Relaxed structures: P3121 AlAsO4(0001) on P-3m1 ZrSe2(0001)

4 cells of AlAsO4(0001) on 7 of ZrSe2(0001), with [2-1-10] along [5-4-10]; the film is strained by +1.3% and +1.3% in the plane and −0.6% along its normal. The learned potential PET-MAD placed the film on the substrate, for up to three pairs of terminations. DFT then relaxed up to 6 Å on each side of the interface, with the rest of the substrate held and the rest of the film rigid, and the same atoms of each slab alone.

The interface (20 Al, 20 As, 80 O, 56 Se and 28 Zr atoms), relaxed in r2SCAN+rVV10:
204
Lattice="-1.898 9.862 0 -7.5918 -6.5747 0 0 0 56" pbc="T T F"
Se -7.59 -2.192 7.18
Se -3.795 -2.192 7.18
Se -5.692 1.095 7.18
Se -1.897 1.095 7.18
Se -7.59 4.383 7.18
Se -3.795 4.383 7.18
Se -1.897 7.67 7.18
Zr -5.699 -3.296 8.743
Zr -7.597 -0.009 8.743
Zr -3.801 -0.009 8.743
Zr -5.699 3.279 8.743
Zr -1.903 3.279 8.743
Zr -3.801 6.566 8.743
Zr -1.903 9.853 8.743
Se -7.593 -4.382 10.3
Se -5.695 -1.094 10.3
Se -1.899 -1.095 10.3
Se -7.593 2.193 10.3
Se -3.797 2.193 10.3
Se -5.695 5.48 10.3
Se -1.899 5.48 10.3
Se -7.592 -2.192 13.319
Se -3.796 -2.192 13.319
Se -5.694 1.096 13.319
Se -1.898 1.096 13.319
Se -7.592 4.383 13.319
Se -3.796 4.383 13.319
Se -1.898 7.67 13.319
Zr -5.694 -3.287 14.886
Zr -7.592 0 14.886
Zr -3.796 0 14.886
Zr 0 0 14.886
Zr -5.694 3.287 14.886
Zr -1.898 3.287 14.886
Zr -3.796 6.575 14.886
Se -7.592 -4.383 16.454
Se -5.694 -1.096 16.454
Se -1.898 -1.096 16.454
Se -7.592 2.192 16.454
Se -3.796 2.192 16.454
Se -5.694 5.479 16.454
Se -1.898 5.479 16.454
Se -7.592 -2.192 19.511
Se -3.796 -2.192 19.511
Se -5.694 1.096 19.511
Se -1.898 1.096 19.511
Se -7.592 4.383 19.511
Se -3.796 4.383 19.511
Se -1.898 7.67 19.511
Zr -5.694 -3.287 21.079
Zr -7.592 0 21.079
Zr -3.796 0 21.079
Zr 0 0 21.079
Zr -5.694 3.287 21.079
Zr -1.898 3.287 21.079
Zr -3.796 6.575 21.079
Se -7.592 -4.383 22.646
Se -5.694 -1.096 22.646
Se -1.898 -1.096 22.646
Se -7.592 2.192 22.646
Se -3.796 2.192 22.646
Se -5.694 5.479 22.646
Se -1.898 5.479 22.646
Se -7.592 -2.188 25.668
Se -3.822 -2.178 25.682
Se -1.899 1.033 25.676
Se -5.66 1.087 25.681
Se -7.602 4.374 25.675
Se -3.792 4.388 25.658
Se -1.891 7.651 25.683
Zr -7.536 0.02 27.22
Zr -1.894 3.217 27.166
Zr -5.691 3.296 27.236
Zr -3.841 6.595 27.2
Zr -5.718 -3.302 27.256
Zr -3.792 -0.016 27.316
Zr -9.47 3.256 27.275
Se -1.901 5.452 28.745
Se -7.607 -4.395 28.799
Se -5.715 -1.108 28.829
Se -1.886 -1.135 28.831
Se -7.566 2.179 28.809
Se -3.768 2.214 28.781
Se -5.701 5.474 28.792
O -1.555 7.304 31.23
O -3.787 5.397 31.345
Al -1.98 5.51 31.315
O -3.877 0.432 31.362
O -0.885 4.076 31.366
O -5.034 2.967 31.7
O -1.883 1.846 32.361
Al -3.684 1.927 32.412
As -4.694 4.465 32.41
O -5.364 -1.769 32.502
As -4.182 -0.669 32.61
As -0.648 2.975 32.652
O -6.713 -4.302 32.791
As -8.835 0.847 32.899
O -7.193 0.977 33.129
O -1.752 5.794 33.115
O -2.729 -1.227 33.249
O -5.868 5.303 33.234
O -3.534 3.71 33.458
O -4.492 0.801 33.718
O -1.959 8.633 33.812
Al -5.486 -4.072 34.1
O -0.8 3.656 34.186
Al -1.616 -0.719 34.495
Al -6.098 0.947 34.49
Al -2.323 4.409 34.625
O -1.683 0.936 35.085
O -5.322 -2.638 35.162
O -2.659 5.993 35.226
O -6.162 2.487 35.256
O -7.665 4.663 35.475
O -6.581 -0.287 35.602
O -2.874 3.294 35.931
O -2.048 -1.605 35.952
As -6.13 -1.73 36.322
As -7.132 3.328 36.333
As -2.422 1.749 36.372
As -3.443 6.754 36.459
O -7.564 -2.429 36.866
O -3.768 0.859 36.866
O -8.513 2.502 36.866
O -4.717 5.79 36.866
O -5.19 -1.399 37.691
O -1.394 1.889 37.691
O -6.139 3.533 37.691
O -2.343 6.82 37.691
Al -7.858 -3.473 38.242
Al -4.062 -0.186 38.242
Al -8.807 1.458 38.242
Al -5.011 4.745 38.242
O -6.387 -4.238 38.801
O -2.591 -0.951 38.801
O -7.336 0.693 38.801
O -3.54 3.98 38.801
O -4.721 0.748 39.577
O -0.925 4.035 39.577
O -5.67 5.679 39.577
O -1.874 8.966 39.577
As -5.351 -3.909 40.09
As -1.555 -0.622 40.09
As -6.299 1.022 40.09
As -2.503 4.309 40.09
O -5.477 -2.306 40.579
O -1.681 0.981 40.579
O -6.426 2.625 40.579
O -2.63 5.912 40.579
O -5.769 -4.876 41.406
O -1.973 -1.589 41.406
O -6.718 0.055 41.406
O -2.922 3.342 41.406
Al -6.235 -1.53 41.956
Al -2.439 1.757 41.956
Al -7.184 3.401 41.956
Al -3.388 6.688 41.956
O -7.632 -2.424 42.513
O -3.836 0.864 42.513
O -8.581 2.507 42.513
O -4.785 5.795 42.513
O -5.1 -1.427 43.293
O -1.304 1.861 43.293
O -6.049 3.504 43.293
O -2.253 6.792 43.293
As -7.867 -3.484 43.804
As -4.071 -0.197 43.804
As -8.816 1.447 43.804
As -5.02 4.734 43.804
O -6.388 -4.065 44.329
O -2.59 -0.773 44.329
O -7.404 0.691 44.296
O -3.609 3.976 44.297
O -4.799 0.568 45.124
O -1.013 3.85 45.125
O -5.565 5.587 45.12
O -1.778 8.88 45.115
Al -5.254 -3.921 45.649
Al -1.464 -0.62 45.651
Al -6.445 0.787 45.771
Al -2.657 4.075 45.774
O -4.982 -2.355 46.467
O -1.179 0.95 46.467
O -6.803 2.283 46.567
O -3.019 5.567 46.568
O -5.839 -5.05 46.846
O -2.053 -1.746 46.846
O -6.994 -0.54 46.835
O -3.2 2.746 46.837
As -6.306 -1.867 47.571
As -2.517 1.419 47.57
Al -7.455 -4.994 47.817
O -7.377 -3.133 47.757
Al -3.666 -1.692 47.826
O -3.589 0.164 47.764
As -7.062 3.386 47.821
As -3.276 6.687 47.814
O -8.62 3.395 48.54
O -4.829 6.701 48.554
O -5.761 3.694 48.709
O -1.975 6.995 48.699
O -5.229 -1.577 48.816
O -1.428 1.704 48.801

The strained slab of P3121 AlAsO4(0001) alone (20 Al, 20 As and 80 O atoms), relaxed in r2SCAN+rVV10:
120
Lattice="-1.898 9.862 0 -7.5918 -6.5747 0 0 0 30.72" pbc="T T F"
O -1.494 7.228 6.561
O -3.874 0.364 6.694
O -0.934 4.052 6.719
O -3.714 5.41 6.702
Al -1.946 5.494 6.855
O -4.943 2.962 6.997
O -1.868 1.799 7.71
Al -3.663 1.867 7.701
As -4.643 4.45 7.738
O -5.356 -1.8 7.947
As -4.159 -0.71 7.963
As -0.653 2.94 8.001
O -6.708 -4.307 8.128
As -8.743 0.9 8.22
O -7.11 1.096 8.444
O -5.853 5.27 8.528
O -2.702 -1.261 8.599
O -1.58 5.846 8.565
O -3.486 3.737 8.802
O -4.447 0.788 9.055
O -1.925 8.668 9.107
Al -5.459 -4.088 9.421
O -0.807 3.618 9.535
Al -1.584 -0.729 9.829
Al -6.048 0.93 9.829
Al -2.312 4.378 10.024
O -1.673 0.92 10.439
O -5.301 -2.709 10.558
O -2.7 5.968 10.568
O -6.118 2.43 10.663
O -7.646 4.6 10.763
O -6.565 -0.339 10.89
O -2.021 -1.606 11.293
O -2.884 3.27 11.298
As -6.126 -1.759 11.668
As -2.423 1.723 11.724
As -7.126 3.299 11.678
As -3.451 6.744 11.809
O -7.573 -2.437 12.219
O -3.777 0.85 12.219
O -8.521 2.494 12.219
O -4.726 5.781 12.219
O -5.199 -1.407 13.043
O -1.403 1.88 13.043
O -6.148 3.524 13.043
O -2.352 6.811 13.043
Al -7.866 -3.482 13.595
Al -4.07 -0.194 13.595
Al -8.815 1.449 13.595
Al -5.019 4.737 13.595
O -6.396 -4.247 14.153
O -2.6 -0.959 14.153
O -7.345 0.685 14.153
O -3.549 3.972 14.153
O -4.729 0.74 14.93
O -0.933 4.027 14.93
O -5.678 5.671 14.93
O -1.882 8.958 14.93
As -5.359 -3.917 15.443
As -1.563 -0.63 15.443
As -6.308 1.014 15.443
As -2.512 4.301 15.443
O -5.486 -2.314 15.932
O -1.69 0.973 15.932
O -6.435 2.617 15.932
O -2.639 5.904 15.932
O -5.777 -4.884 16.759
O -1.981 -1.597 16.759
O -6.726 0.047 16.759
O -2.93 3.334 16.759
Al -6.244 -1.539 17.308
Al -2.448 1.748 17.308
Al -7.193 3.392 17.308
Al -3.397 6.68 17.308
O -7.64 -2.432 17.865
O -3.844 0.855 17.865
O -8.589 2.499 17.865
O -4.793 5.786 17.865
O -5.108 -1.435 18.646
O -1.312 1.853 18.646
O -6.057 3.496 18.646
O -2.261 6.784 18.646
As -7.876 -3.493 19.157
As -4.08 -0.205 19.157
As -8.825 1.439 19.157
As -5.029 4.726 19.157
O -7.413 0.682 19.649
O -3.618 3.968 19.65
O -6.396 -4.073 19.681
O -2.598 -0.782 19.682
O -4.807 0.56 20.477
O -1.021 3.842 20.478
O -5.574 5.579 20.473
O -1.786 8.872 20.468
Al -5.263 -3.93 21.002
Al -1.472 -0.628 21.003
Al -6.454 0.779 21.124
Al -2.666 4.066 21.127
O -4.99 -2.364 21.82
O -1.187 0.942 21.819
O -6.812 2.274 21.919
O -3.028 5.559 21.92
O -5.848 -5.058 22.199
O -2.062 -1.754 22.199
O -7.003 -0.548 22.188
O -3.209 2.738 22.189
As -6.314 -1.876 22.923
As -2.526 1.41 22.923
O -7.386 -3.141 23.109
O -3.598 0.156 23.116
Al -7.464 -5.002 23.169
Al -3.674 -1.7 23.179
As -7.071 3.378 23.174
As -3.284 6.678 23.166
O -8.629 3.386 23.893
O -4.837 6.693 23.907
O -5.769 3.686 24.062
O -1.983 6.987 24.051
O -5.237 -1.585 24.168
O -1.437 1.695 24.153
